Relaxed structures: amorphous SiO2/HfO2 with an oxide layer of 75% Cs and 25% Mo

Each slab has the added oxide between SiO2 below and HfO2 above. Learned potentials melted, quenched and relaxed it. DFT then relaxed only its middle, for up to 12 steps.

A slab (Cs6Hf24Mo2O105Si24), relaxed in r2SCAN:
161
Lattice="10.5 0 0 0 10.5 0 0 0 31" pbc="T T F"
O 7.487 4.775 5.417
O 4.785 4.361 5.526
O 6.222 2.207 5.689
O 2.153 3.563 5.886
O 9.976 4.324 5.85
O 9.567 6.902 5.882
Si 6.265 3.812 5.975
O 1.538 8.068 6.102
O 0.274 1.742 6.176
Si 8.825 5.439 6.18
O 6.051 10.086 6.249
O 8.296 1.01 6.343
O 9.984 9.557 6.271
Si 0.625 3.317 6.42
Si 3.409 4.463 6.409
O 2.889 5.972 6.431
O 4.306 8.141 6.506
Si 10.488 8.053 6.62
Si 6.728 1.001 6.673
Si 9.77 0.587 6.763
Si 2.859 7.511 6.871
Si 5.507 8.925 7.252
O 6.395 3.799 7.596
O 8.242 5.737 7.666
O 6.797 7.999 7.69
O 3.838 4.085 7.943
O 0.604 3.731 7.974
O 6.477 1.127 8.301
O 0.049 7.833 8.272
O 9.853 0.628 8.37
Si 7.15 6.618 8.483
O 2.609 7.785 8.454
Si 5.287 4.387 8.605
O 4.895 9.647 8.571
O 5.663 5.964 8.671
O 1.657 5.709 9.12
Si 1.27 7.255 9.178
Si 5.433 0.447 9.339
O 1.647 1.276 9.273
Si 1.173 4.233 9.397
Si 0.166 0.814 9.724
O 4.208 1.464 9.657
O 7.591 6.817 10.031
O 5.342 3.876 10.138
Si 2.778 1.901 10.242
O 2.397 3.483 10.172
O 7.908 3.571 10.209
O 10.437 4.366 10.414
O 0.439 10.023 10.587
O 9.902 1.849 10.704
O 1.006 7.549 10.729
O 6.139 10.458 10.681
Si 9.328 3.336 10.948
Si 6.575 3.577 11.155
O 9.036 8.495 11.257
Si 0.089 8.712 11.419
Cs 4.299 6.652 11.606
Si 7.938 7.352 11.557
O 2.611 1.434 11.788
O 6.452 2.188 11.899
O 3.006 9.244 12.066
Si 6.256 0.608 12.178
O 6.677 4.684 12.326
O 8.712 6.198 12.438
O 6.733 7.978 12.392
O 9.103 3.612 12.516
Si 3.263 0.246 12.709
O 4.802 0.549 12.903
O 0.516 8.83 12.961
O 7.38 10.478 13.068
Si 8.125 4.835 13.178
Si 2.092 8.809 13.435
Cs 1.392 4.769 13.757
O 2.381 10.362 14.046
O 2.478 7.49 14.142
Cs 9.895 1.062 14.275
Mo 6.999 8.814 14.349
O 8.182 4.651 14.713
O 6.6 7.207 14.905
O 8.57 9.103 15.09
O 3.433 2.74 15.15
O 5.802 9.748 15.206
O 0.836 2.795 16.078
Cs 6.359 2.481 16.344
Cs 9.305 6.727 16.398
Cs 4.168 7.614 16.531
Mo 2.494 2.7 16.617
O 2.91 4.285 17.418
O 2.863 1.154 17.467
O 8.126 0.997 19.139
O 1.094 6.223 19.097
O 4.686 6.227 19.129
O 1.121 9.051 19.141
O 1.011 0.996 19.25
O 4.796 1.002 19.203
O 4.812 3.752 19.244
O 8.134 3.795 19.21
O 8.156 6.248 19.166
O 4.659 9.042 19.153
O 8.149 9.019 19.224
O 1.041 3.753 19.292
Hf 2.883 4.997 19.439
Hf 2.887 10.461 19.387
Hf 6.419 10.325 19.64
Hf 9.868 10.335 19.63
Hf 6.404 5.093 19.651
Hf 9.902 5.066 19.654
Hf 1.184 7.69 20.642
Hf 1.111 2.39 20.741
Hf 4.692 2.407 20.717
Hf 8.139 2.415 20.713
Hf 4.598 7.685 20.666
Hf 8.152 7.657 20.717
O 2.91 1.31 20.86
O 2.884 6.542 20.856
O 9.915 6.546 21.002
O 6.386 6.56 21.007
O 6.444 1.27 21.059
O 9.832 1.272 21.055
O 2.919 3.809 21.114
O 2.89 9.093 21.1
O 6.437 3.814 21.217
O 9.854 3.802 21.216
O 6.39 9.055 21.187
O 9.904 9.056 21.181
O 1.147 2.663 22.854
O 4.649 2.66 22.853
O 8.144 2.662 22.852
O 1.151 7.913 22.859
O 4.644 7.911 22.852
O 8.146 7.911 22.855
O 1.147 5.191 23.049
O 4.647 5.189 23.047
O 8.147 5.19 23.049
O 8.146 10.438 23.049
O 1.146 10.441 23.051
O 4.645 10.44 23.051
Hf 2.897 4.077 23.335
Hf 6.396 4.077 23.336
Hf 9.896 4.078 23.337
Hf 2.895 9.326 23.34
Hf 6.394 9.327 23.337
Hf 9.896 9.328 23.34
Hf 1.146 1.414 24.439
Hf 4.646 1.414 24.44
Hf 8.145 1.414 24.437
Hf 1.148 6.662 24.441
Hf 4.647 6.663 24.437
Hf 8.147 6.663 24.44
O 2.897 2.709 24.811
O 6.396 2.711 24.813
O 9.893 2.71 24.81
O 2.9 7.958 24.817
O 6.394 7.96 24.812
O 9.895 7.959 24.815
O 2.894 0.267 24.866
O 6.396 0.268 24.862
O 9.896 0.269 24.864
O 2.898 5.516 24.862
O 6.397 5.518 24.861
O 9.898 5.517 24.863

A slab (Cs6Hf24Mo2O105Si24), relaxed in r2SCAN:
161
Lattice="10.5 0 0 0 10.5 0 0 0 31" pbc="T T F"
O 8.751 1.072 5.445
O 0.899 1.515 5.562
O 9.747 3.645 5.652
O 7.981 8.925 5.722
O 6.188 0.344 5.923
O 9.071 6.394 5.929
O 3.649 1.097 5.977
Si 9.928 2.061 6.033
Si 7.746 10.481 6.162
O 7.373 4.471 6.301
Si 8.949 4.845 6.434
Si 2.13 1.106 6.56
Si 8.864 7.868 6.604
O 10.311 8.581 6.683
Si 5.07 1.144 6.775
O 5.533 2.681 6.941
O 1.906 10.106 7.137
Si 6.373 3.944 7.452
O 9.815 1.931 7.662
O 2.064 2.247 7.694
O 8.029 0.079 7.768
O 5.334 5.141 7.793
Si 0.784 9.171 7.82
O 9.45 4.824 7.991
O 8.181 7.773 8.089
O 4.922 0.519 8.275
O 1.421 7.861 8.506
Si 9.256 0.728 8.6
O 7.304 3.575 8.745
O 10.433 10.126 8.832
O 3.167 4.187 8.942
Si 4.35 5.271 9.061
O 3.718 6.763 9.141
Si 2.384 2.801 9.157
Si 8.483 4.569 9.265
O 1.092 5.648 9.57
Si 2.124 6.915 9.593
O 7.718 5.889 9.749
Si 7.939 7.474 9.657
Si 4.595 0.849 9.814
O 3.233 1.705 9.955
O 8.874 1.29 10.052
O 1.147 3.101 10.125
O 5.757 1.802 10.434
O 5.155 4.892 10.39
O 9.441 4.255 10.53
O 6.614 8.017 10.456
O 9.224 7.961 10.538
Si 0.546 4.516 10.598
O 4.388 10.04 10.714
O 2.255 7.238 11.186
Si 9.044 1.242 11.691
Si 6.05 2.008 12.012
Si 5.053 4.951 11.98
O 1.008 5.047 12.072
Si 6.379 7.724 12.063
Si 9.166 8.539 12.075
O 8.992 10.133 12.063
O 7.62 1.869 12.291
Si 2.191 6.163 12.412
O 5.995 6.179 12.448
Si 4.351 10.01 12.369
O 10.178 1.978 12.464
O 5.572 3.509 12.534
O 3.544 5.235 12.491
O 5.294 8.696 12.709
O 5.233 0.875 12.819
O 7.821 7.922 12.77
O 10.378 8.026 12.965
O 3.015 10 13.144
Cs 8.513 4.648 13.531
Cs 2.224 2.142 13.597
O 2.005 6.898 13.82
Si 0.493 7.392 14.376
O 10.285 6.128 14.966
Cs 8.861 0.246 15.052
O 0.588 8.629 15.43
Cs 4.007 8.828 15.728
O 7.199 8.637 16.158
O 7.456 5.895 16.273
O 3.865 1.425 16.689
Cs 3.886 4.824 16.947
Cs 9.993 4.545 17.258
Mo 7.338 7.307 17.251
Hf 0.605 8.51 17.467
O 1.805 10.238 17.533
O 5.617 7.141 17.823
O 1.898 7.195 17.757
O 9.211 7.536 17.787
O 1.705 2.567 17.89
Mo 2.77 1.215 18
O 4.183 3.229 19.311
O 3.857 0.651 19.437
O 7.527 5.88 19.443
O 10.422 0.728 19.46
O 7.256 3.118 19.496
O 7.273 8.333 19.511
O 0.368 8.539 19.509
O 7.218 0.587 19.612
O 3.778 8.435 19.61
O 0.302 5.934 19.698
O 3.77 5.905 19.654
Hf 2.121 7.191 19.921
Hf 5.448 7.246 19.925
Hf 8.859 1.756 19.983
Hf 5.587 2.033 20.005
Hf 9.097 7.236 19.986
O 9.287 3.475 20.933
O 1.992 3.478 20.957
Hf 3.762 4.403 21.011
Hf 7.345 4.607 21.017
Hf 7.228 9.714 21.126
Hf 3.69 9.857 21.141
Hf 0.375 9.982 21.084
Hf 0.454 4.609 21.219
O 9.071 8.745 21.312
O 1.995 8.649 21.353
O 5.513 8.668 21.388
O 5.595 3.397 21.451
O 5.678 5.922 21.475
O 2.037 0.615 21.585
O 5.474 0.679 21.567
O 8.967 0.735 21.634
O 2.09 5.961 21.613
O 8.979 5.958 21.606
O 0.3 4.781 23.25
O 3.792 4.774 23.247
O 7.293 4.775 23.245
O 0.292 10.03 23.244
O 3.793 10.026 23.242
O 7.297 10.024 23.243
O 0.295 2.058 23.436
O 3.795 2.051 23.439
O 7.297 2.051 23.438
O 0.297 7.307 23.438
O 3.795 7.3 23.441
O 7.296 7.301 23.439
Hf 2.043 0.94 23.725
Hf 5.544 0.938 23.726
Hf 9.047 0.939 23.728
Hf 2.045 6.188 23.733
Hf 5.545 6.187 23.73
Hf 9.047 6.19 23.729
Hf 0.296 3.524 24.83
Hf 3.794 3.523 24.83
Hf 7.296 3.522 24.828
Hf 0.296 8.777 24.828
Hf 3.796 8.774 24.827
Hf 7.297 8.774 24.828
O 2.045 4.818 25.209
O 5.543 4.816 25.203
O 9.043 4.816 25.2
O 2.044 10.069 25.197
O 5.545 10.067 25.199
O 9.043 10.067 25.203
O 2.043 2.375 25.254
O 5.546 2.375 25.253
O 9.047 2.375 25.256
O 2.045 7.628 25.257
O 5.546 7.626 25.253
O 9.047 7.625 25.256

A slab (Cs6Hf24Mo2O105Si24), relaxed in r2SCAN:
161
Lattice="10.5 0 0 0 10.5 0 0 0 32" pbc="T T F"
O 8.5 3.417 5.485
O 6.526 1.433 6.003
Si 7.221 2.867 6.404
O 3.839 0.305 6.573
O 5.876 3.805 6.617
Si 9.366 3.855 6.874
Si 5.399 0.698 6.969
O 9.153 5.465 7.027
O 0.466 3.497 7.094
O 6.089 9.77 7.237
O 1.533 9.385 7.424
Si 2.679 0.043 7.721
O 3.312 3.668 7.718
O 8.234 2.994 7.757
O 7.688 7.738 7.815
Si 4.943 3.433 7.928
O 1.906 1.447 7.952
Si 1.785 3.06 8.019
Si 8.811 6.591 8.148
O 5.182 1.82 8.16
O 10.291 7.312 8.34
Si 6.584 8.789 8.405
Si 1.046 8.331 8.603
O 2.461 7.602 9.046
O 5.242 8.067 9.027
O 5.672 4.279 9.108
O 3.459 9.999 9.067
O 8.081 5.749 9.345
O 1.367 3.552 9.516
O 7.314 9.8 9.453
Si 3.756 8.474 9.598
O 0.505 9.265 9.817
Si 6.8 5.014 10.005
O 6.005 6.111 10.912
Si 7.678 10.133 10.964
Si 1.534 3.375 11.137
O 7.491 4.008 11.078
O 3.758 8.464 11.224
Si 10.458 8.93 11.316
O 8.233 1.103 11.423
O 3.069 2.936 11.421
O 8.812 9.061 11.434
O 6.19 10.101 11.625
O 1.338 4.886 11.723
O 0.306 7.382 11.668
O 0.622 2.232 11.868
O 0.661 10.035 12.223
Si 8.091 4.442 12.522
O 9.447 5.261 12.485
Si 5.665 5.805 12.467
Si 0.401 5.971 12.477
O 4.803 4.47 12.557
Si 3.914 3.136 12.779
Si 4.017 8.354 12.822
Si 5.626 0.379 12.931
O 4.849 1.793 12.889
Si 0.683 0.979 13.01
Si 8.291 1.471 13.015
O 5.11 7.169 13.106
O 8.177 3.055 13.337
O 7.044 5.451 13.273
O 4.656 9.714 13.521
O 2.705 7.997 13.634
O 9.646 0.98 13.698
O 7.011 0.727 13.75
O 0.838 6.263 13.996
O 1.742 1.02 14.138
O 3.013 3.483 14.059
Si 2.036 7.061 14.827
O 3.179 5.909 15.173
Cs 7.191 7.71 15.432
Si 3.215 4.302 15.476
Cs 3.655 0.545 16.068
O 1.574 7.91 16.062
Cs 7.307 2.752 16.239
O 4.418 3.699 16.278
O 1.77 4.106 16.342
Cs 10.358 10.408 16.643
O 6.819 10.29 16.873
O 6.837 5.258 17.617
O 9.924 3.285 17.727
Mo 1.093 3.578 17.958
O 1.818 2.052 18.303
O 6.88 7.78 18.582
Hf 6.83 9.826 18.681
Cs 2.784 7.729 18.772
Cs 4.792 2.811 18.962
Mo 6.855 6.065 19.131
O 1.507 4.757 19.307
O 8.46 0.089 19.441
O 5.144 10.478 19.459
O 8.483 5.536 19.702
O 5.162 5.615 19.706
O 6.837 9.106 21.284
O 3.55 9.157 21.31
O 10.093 9.214 21.321
O 6.79 1.177 21.413
O 3.371 3.831 21.369
O 10.259 3.818 21.378
Hf 1.543 4.965 21.401
O 6.831 6.43 21.379
Hf 8.491 10.381 21.439
O 6.779 3.969 21.457
Hf 5.158 10.332 21.487
O 3.01 6.363 21.737
Hf 8.644 5.245 21.784
Hf 5.015 5.264 21.808
O 0.12 6.359 21.755
O 4.723 1.429 22.678
O 8.85 1.442 22.715
O 1.559 1.579 22.688
Hf 6.818 2.571 22.829
Hf 6.839 7.826 22.928
Hf 3.397 8.024 22.875
Hf 10.232 8.05 22.857
Hf 3.208 2.629 22.98
Hf 10.404 2.612 22.974
O 5.085 6.719 23.17
O 8.567 6.713 23.16
O 5.076 3.918 23.405
O 8.533 3.922 23.395
O 1.558 4.122 23.362
O 1.567 8.745 23.404
O 5.156 9.24 23.371
O 8.475 9.244 23.375
O 3.314 8.033 25.047
O 3.312 2.782 25.055
O 6.809 2.785 25.058
O 10.315 2.789 25.054
O 6.813 8.037 25.051
O 10.313 8.039 25.055
O 3.315 0.06 25.249
O 6.815 0.065 25.244
O 10.315 0.065 25.241
O 3.313 5.307 25.243
O 6.815 5.312 25.245
O 10.312 5.316 25.252
Hf 1.56 4.197 25.538
Hf 5.063 4.193 25.537
Hf 8.564 4.199 25.539
Hf 1.564 9.447 25.533
Hf 5.065 9.447 25.533
Hf 8.565 9.448 25.534
Hf 3.314 1.531 26.64
Hf 6.815 1.53 26.639
Hf 10.315 1.532 26.636
Hf 3.314 6.781 26.63
Hf 6.814 6.783 26.634
Hf 10.314 6.786 26.64
O 1.56 2.824 27.012
O 5.059 2.826 27.016
O 8.566 2.824 27.009
O 1.566 8.076 27.006
O 5.063 8.075 27.005
O 8.563 8.078 27.007
O 1.562 0.382 27.062
O 5.067 0.384 27.061
O 8.565 0.383 27.061
O 1.566 5.635 27.063
O 5.064 5.634 27.057
O 8.562 5.636 27.068

A slab (Cs6Hf24Mo2O105Si24), relaxed in r2SCAN:
161
Lattice="10.5 0 0 0 10.5 0 0 0 31" pbc="T T F"
O 1.021 2.878 5.509
O 8.848 3.365 5.489
O 9.662 0.844 5.64
O 8.934 8.699 5.636
O 3.728 3.622 5.675
O 1.872 5.429 5.696
O 8.555 5.945 5.719
O 5.6 1.878 5.977
Si 10.038 2.383 6.029
O 6.349 4.383 5.971
Si 2.183 3.877 6.104
Si 7.954 4.515 6.235
O 3.03 7.819 6.323
Si 5.149 3.364 6.423
Si 9.135 7.288 6.438
Si 8.817 10.15 6.371
O 4.617 9.996 6.492
O 7.244 10.468 6.488
O 0.26 7.228 6.616
Si 1.817 6.752 6.651
Si 5.798 0.552 6.868
Si 4.233 8.568 7.158
O 5.679 7.827 7.353
O 10.024 2.492 7.657
O 2.139 3.711 7.725
O 8.223 7.359 7.797
O 8.171 4.303 7.851
O 9.385 9.998 7.872
O 4.959 3.397 8.05
O 2.187 6.271 8.162
O 5.723 0.973 8.45
Si 6.803 7.678 8.522
Si 9.48 3.697 8.599
O 0.044 4.913 8.701
O 3.749 8.803 8.672
O 1.15 9.013 8.67
Si 1.66 4.864 8.758
O 6.4 6.111 8.951
Si 5.533 2.465 9.246
Si 10.202 9.527 9.154
Si 2.516 9.358 9.52
O 0.045 0.512 9.806
O 2.719 0.445 9.851
O 9.008 2.775 9.874
O 6.625 8.499 9.895
O 6.412 3.659 10.066
Si 6.862 5.215 10.194
O 1.983 4.347 10.265
O 9.419 8.72 10.291
O 4.756 1.94 10.523
Si 9.767 1.578 10.736
O 2.624 8.557 10.908
Si 3.471 1.182 11.101
O 6.617 6.25 11.465
Si 6.489 7.922 11.455
O 0.271 2.512 11.573
Si 1.567 3.491 11.633
O 8.889 0.52 11.662
Si 9.139 9.366 11.803
O 2.717 2.371 11.867
O 5.021 8.219 12.095
O 3.87 0.042 12.168
O 7.713 8.652 12.243
Si 3.536 8.948 12.203
O 10.428 9.054 12.689
O 1.491 4.483 12.861
O 2.606 8.556 13.43
O 9.425 4.789 13.615
O 0.775 6.787 13.751
Si 0.384 5.206 13.947
Si 0.97 8.385 13.88
Cs 3.922 5.748 14.036
Cs 0.234 1.495 14.903
O 0.696 9.127 15.208
O 1.01 4.739 15.398
Cs 7.575 4.143 15.643
O 4.877 7.545 16.162
Cs 8.485 8.217 16.272
O 4.822 4.789 16.51
O 8.792 0.406 16.834
O 9.831 3.142 17.128
O 9.56 5.604 17.22
Cs 4.441 1.843 17.314
Mo 0.55 4.7 17.287
Mo 5.068 6.301 17.376
O 1.716 3.275 17.825
O 1.534 6.146 17.873
O 6.778 6.373 18.002
Hf 8.867 1.726 18.146
Cs 1.416 9.671 18.122
O 7.09 2.732 18.298
O 3.954 6.465 18.696
O 10.479 1.528 19.43
O 5.39 0.331 19.631
O 0.465 4.613 19.599
O 2.893 1.278 19.718
O 8.395 8.197 19.848
Hf 1.622 2.778 19.904
O 3.032 4.384 19.937
O 8.386 4.666 19.882
Hf 2.028 6.167 19.867
Hf 7.272 6.425 20.036
O 8.021 1.032 20.053
O 2.601 8.067 20.081
Hf 7.031 3.119 20.249
O 5.812 7.83 20.398
O 5.918 4.945 20.509
Hf 6.8 9.726 20.462
O 0.38 6.541 21.207
O 0.179 9.864 21.195
Hf 4.154 0.956 21.254
Hf 9.656 1.087 21.348
O 5.426 2.6 21.305
Hf 9.774 4.651 21.338
Hf 4.05 8.219 21.423
Hf 4.253 4.33 21.489
Hf 9.69 8.21 21.459
O 0.315 2.866 21.551
O 8.298 2.926 21.846
O 3.325 6.257 21.806
O 2.977 2.749 21.907
O 8.299 6.371 21.856
O 8.248 9.821 21.945
O 2.985 9.876 21.943
O 5.48 9.856 21.905
O 9.446 1.086 23.532
O 9.447 4.581 23.535
O 4.2 8.083 23.55
O 9.447 8.086 23.534
O 4.199 1.089 23.551
O 4.197 4.587 23.55
O 1.671 1.085 23.738
O 6.918 1.082 23.735
O 1.673 4.581 23.741
O 6.918 4.583 23.729
O 1.674 8.086 23.74
O 6.919 8.082 23.726
Hf 2.789 2.833 24.037
Hf 8.036 2.833 24.014
Hf 2.79 6.334 24.034
Hf 8.037 6.332 24.013
Hf 2.788 9.836 24.033
Hf 8.035 9.832 24.012
Hf 0.195 1.082 25.122
Hf 5.454 1.081 25.133
Hf 0.199 4.58 25.123
Hf 5.455 4.582 25.13
Hf 0.198 8.084 25.121
Hf 5.456 8.08 25.128
O 4.16 2.837 25.51
O 6.603 2.834 25.546
O 9.404 2.832 25.488
O 4.159 6.334 25.51
O 6.603 6.333 25.544
O 9.405 6.334 25.488
O 4.159 9.836 25.505
O 6.602 9.827 25.547
O 9.403 9.838 25.487
O 1.346 2.83 25.558
O 1.345 6.333 25.55
O 1.344 9.833 25.554

A slab (Cs6Hf24Mo2O105Si24), relaxed in r2SCAN:
161
Lattice="10.5 0 0 0 10.5 0 0 0 31" pbc="T T F"
O 0.058 4.29 5.342
O 0.013 8.662 5.334
O 8.322 10.027 5.412
O 9.067 2.102 5.45
O 1.52 6.485 5.584
O 8.272 7.332 5.607
O 6.614 1.457 5.731
O 2.605 4.09 5.707
O 2.578 8.879 5.673
O 8.034 4.657 5.804
Si 9.26 3.594 6.011
Si 9.034 8.709 5.983
Si 8.101 0.973 6.086
Si 1.323 4.971 6.081
Si 1.286 8.006 6.062
O 4.821 10.1 6.097
O 4.25 2.17 6.191
O 4.728 7.453 6.228
O 4.949 4.838 6.529
Si 3.943 8.838 6.524
Si 5.319 1.043 6.587
Si 3.852 3.66 6.619
Si 8.076 6.075 6.611
Si 5.199 6.271 7.234
O 6.773 6.34 7.495
O 9.481 3.463 7.628
O 9.126 8.83 7.608
O 8.233 0.871 7.709
O 1.112 4.947 7.709
O 9.29 6.03 7.692
O 1.049 8.034 7.674
O 3.565 8.89 8.103
O 5.707 0.946 8.177
O 3.523 3.583 8.179
Si 10.117 4.784 8.332
Si 10.39 8.672 8.61
O 4.507 6.543 8.681
Si 7.152 0.854 8.928
O 1.491 1.993 8.956
O 0.245 10.168 9.023
Si 3.827 7.895 9.329
Si 2.763 2.943 9.44
Si 0.764 0.887 9.895
O 7.467 2.155 9.88
O 10.102 4.67 9.914
O 10.039 7.741 9.867
O 7.324 10.085 9.949
O 3.768 1.928 10.248
O 2.529 7.556 10.2
O 4.834 8.692 10.32
O 2.438 4.105 10.491
O 10.002 1.589 10.627
O 1.835 0.281 10.944
Si 8.547 2.063 11.108
Cs 5.697 4.667 11.052
Si 3.03 1.241 11.548
Si 9.922 4.654 11.532
Si 9.9 7.708 11.481
Si 7.572 9.866 11.567
O 8.675 3.548 11.781
Si 2.279 7.415 11.823
Si 4.672 9.222 11.848
O 9.445 6.186 11.905
O 8.753 8.799 11.874
O 7.99 0.873 12.106
O 0.826 8.141 12.132
O 4.13 0.214 12.166
Si 2.372 4.177 12.195
O 2.144 5.923 12.228
O 6.241 9.286 12.32
O 0.629 4.08 12.399
O 2.32 2.314 12.469
O 3.572 8.211 12.531
O 3.77 4.254 12.961
Cs 10.014 2.205 14.506
Cs 2.759 10.448 15.234
O 7.246 2.616 15.423
Cs 4.75 5.199 15.451
O 0.211 4.187 16.474
O 2.2 6.319 16.6
O 5.337 0.907 16.762
O 0.579 8.895 16.85
Mo 6.697 2.052 16.972
O 2.933 3.748 17.159
Mo 1.523 4.844 17.394
O 3.482 8.784 17.662
O 7.938 1.074 17.76
Cs 8.439 7.476 17.755
O 6.326 3.487 17.995
Hf 1.682 7.931 17.99
O 3.083 1.139 18.154
Cs 0.254 0.955 18.271
Hf 4.479 10.234 18.491
O 0.742 6.14 18.637
O 6.389 9.587 18.804
Hf 3.21 2.802 19.219
O 1.534 3.939 19.181
O 5.389 1.567 19.717
O 4.381 4.335 19.777
O 0.931 8.741 19.764
Hf 7.282 0.375 19.96
O 7.901 2.389 20.012
O 9.345 5.4 20.24
O 2.931 6.766 20.152
Hf 6.265 3.648 20.285
O 3.935 9.854 20.414
O 9.243 0.276 20.697
Hf 0.824 5.318 20.673
O 8.445 8.019 20.741
O 6.218 5.715 20.842
O 2.913 1.958 20.966
Hf 2.591 8.555 21.178
O 0.258 3.493 21.317
Hf 8.086 6.178 21.41
Hf 10.042 8.982 21.427
Hf 9.22 2.373 21.511
Hf 4.064 5.695 21.477
Hf 4.521 1.088 21.68
O 6.447 0.241 21.756
O 5.298 3.134 21.921
O 0.691 7.212 21.889
O 1.3 9.977 21.948
O 2.445 4.718 22.036
O 7.78 3.942 22.055
O 3.343 7.361 22.609
O 8.423 1.413 23.055
O 3.765 10.25 23.071
O 0.48 1.798 23.197
O 0.223 5.115 23.405
O 8.477 6.166 23.376
O 8.65 8.997 23.432
O 5.061 5.38 23.493
O 5.965 8.754 23.574
Hf 1.568 3.549 23.738
Hf 6.994 0.1 23.841
Hf 1.854 0.204 23.774
Hf 6.552 3.862 23.759
O 5.858 1.94 23.914
Hf 1.46 6.811 23.996
O 1.002 8.78 24.11
O 2.881 2.1 24.265
Hf 7.132 7.283 24.521
Hf 9.552 1.785 24.684
O 2.496 5.006 24.744
O 8.185 3.28 24.806
Hf 9.341 5.093 24.901
Hf 4.34 8.92 24.977
Hf 9.725 9.063 25.143
O 7.062 5.356 25.208
O 3.044 7.333 25.203
O 8.374 0.241 25.35
O 0.373 0.335 25.294
Hf 4.467 1.69 25.347
O 0.148 3.473 25.327
Hf 4.35 5.593 25.308
O 10.424 6.753 25.387
O 5.658 0.001 25.467
O 3.145 10.482 25.507
O 5.429 7.306 25.741
O 4.798 3.64 25.822
O 8.191 8.041 25.914

A slab (Cs6Hf24Mo2O105Si24), relaxed in r2SCAN:
161
Lattice="10.5 0 0 0 10.5 0 0 0 30" pbc="T T F"
O 4.976 3.59 5.003
O 7.311 4.863 5.055
O 5.118 6.359 5.064
O 6.064 8.851 5.116
O 5.819 0.955 5.205
O 8.28 0.032 5.336
O 8.697 2.614 5.309
O 0.345 1.408 5.382
O 3.318 1.573 5.482
Si 5.746 4.946 5.52
O 3.46 8.271 5.719
Si 6.719 10.214 5.74
Si 4.845 2.131 5.755
O 9.864 5.05 5.813
Si 5.002 7.804 5.793
Si 9.296 1.217 5.886
Si 8.514 4.124 5.867
Si 1.825 1.175 6.06
O 1.703 10.051 6.065
O 1.164 7.209 6.271
Si 2.095 8.552 6.545
Si 0.31 5.913 6.845
O 5.679 4.941 7.152
O 1.847 2.175 7.348
O 5.481 2.404 7.266
O 7.958 3.794 7.364
O 5.318 7.782 7.393
O 6.62 9.999 7.378
O 9.252 0.925 7.515
O 1.253 4.799 7.577
Si 6.4 3.652 7.836
O 9.771 6.56 7.87
O 2.117 8.838 8.144
Si 1.799 3.466 8.326
Si 5.643 9.071 8.327
O 8.858 8.914 8.544
O 4.357 10.012 8.645
Si 8.926 0.011 8.81
O 3.227 3.803 9.063
Si 9.482 7.492 9.15
Si 2.835 9.854 9.233
O 6.517 3.565 9.405
O 0.796 2.961 9.52
O 7.639 0.544 9.668
O 2.4 0.876 9.713
O 6.143 8.455 9.72
O 10.164 0.153 9.868
O 0.347 7.683 10.021
O 8.473 6.644 10.063
Si 1.568 1.998 10.584
O 2.54 9.057 10.595
Si 3.502 4.098 10.661
O 3.364 5.673 10.904
Si 6.454 3.61 10.997
Si 1.26 8.264 11.22
Si 7.327 0.654 11.265
O 4.883 3.621 11.327
Si 5.976 8.459 11.342
O 2.493 3.051 11.426
Si 10.18 0.144 11.499
O 6.94 2.182 11.626
O 7.191 4.896 11.584
Si 8.133 6.283 11.628
O 6.182 10.072 11.696
O 0.669 1.398 11.798
O 4.559 7.881 11.861
O 7.116 7.546 12.003
O 8.697 0.339 12.081
O 0.339 9.302 12.069
Si 3.493 6.66 12.238
O 1.95 7.268 12.265
O 9.247 6.113 12.697
Cs 4.022 0.972 13.502
O 3.771 5.9 13.571
Cs 0.91 4.772 13.897
Cs 6.398 5.993 14.57
O 6.071 10.005 14.826
O 3.366 10.173 15.979
O 8.518 10.105 16.05
Mo 6.825 10.024 16.386
Cs 8.837 2.755 16.451
Cs 9.21 7.088 16.493
O 0.981 8.854 16.462
Cs 3.434 6.388 16.633
O 6.544 4.783 17.082
O 0.825 4.902 17.148
Mo 2.088 10.004 17.112
O 6.357 1.067 17.219
O 6.417 8.426 17.186
O 1.392 1.138 17.485
O 2.665 9.226 18.667
Hf 6.382 4.76 18.927
O 7.548 2.968 19.045
Hf 0.807 4.832 19.023
O 7.595 6.554 19.035
O 7.711 10.016 19.022
O 5.037 2.955 19.143
O 10.138 3.03 19.098
O 5.062 6.561 19.123
O 10.239 6.673 19.176
O 5.16 10.001 19.223
Hf 6.446 8.254 19.333
Hf 6.397 1.263 19.354
O 0.148 9.999 19.355
Hf 0.949 1.538 19.506
O 2.244 6.283 19.514
O 2.13 3.362 19.677
Hf 1.077 8.134 19.727
O 2.616 1.039 20.491
Hf 8.958 10.029 20.643
Hf 3.811 2.884 20.662
Hf 8.799 3.094 20.69
Hf 8.824 6.465 20.691
Hf 3.842 6.595 20.693
Hf 3.825 9.941 20.684
O 7.645 4.777 20.829
O 7.785 1.243 20.885
O 7.803 8.299 20.881
O 2.564 8.329 21.043
O 5.067 1.234 21.147
O 4.608 4.746 21.13
O 10.223 4.785 21.095
O 5.117 8.23 21.121
O 10.294 1.344 21.155
O 10.281 8.24 21.226
O 3.846 3.012 22.827
O 9.098 3.008 22.827
O 3.849 6.505 22.822
O 9.096 6.51 22.822
O 3.846 10.021 22.82
O 9.095 10.02 22.818
O 1.122 3.01 23.026
O 6.372 3.007 23.016
O 1.119 6.507 23.019
O 6.37 6.503 23.023
O 1.119 10.012 23.016
O 6.369 10.007 23.019
Hf 0.003 1.26 23.311
Hf 5.253 1.257 23.308
Hf 0.005 4.757 23.314
Hf 5.254 4.754 23.313
Hf 0.007 8.26 23.306
Hf 5.259 8.255 23.309
Hf 2.59 3.008 24.413
Hf 7.837 3.005 24.409
Hf 2.591 6.507 24.405
Hf 7.842 6.504 24.408
Hf 2.59 10.012 24.403
Hf 7.842 10.009 24.405
O 1.438 1.257 24.837
O 3.88 1.26 24.782
O 6.686 1.257 24.834
O 9.129 1.257 24.783
O 1.441 4.761 24.84
O 3.881 4.759 24.786
O 6.689 4.753 24.838
O 9.129 4.759 24.782
O 1.444 8.26 24.828
O 3.883 8.261 24.775
O 6.695 8.255 24.834
O 9.134 8.261 24.775
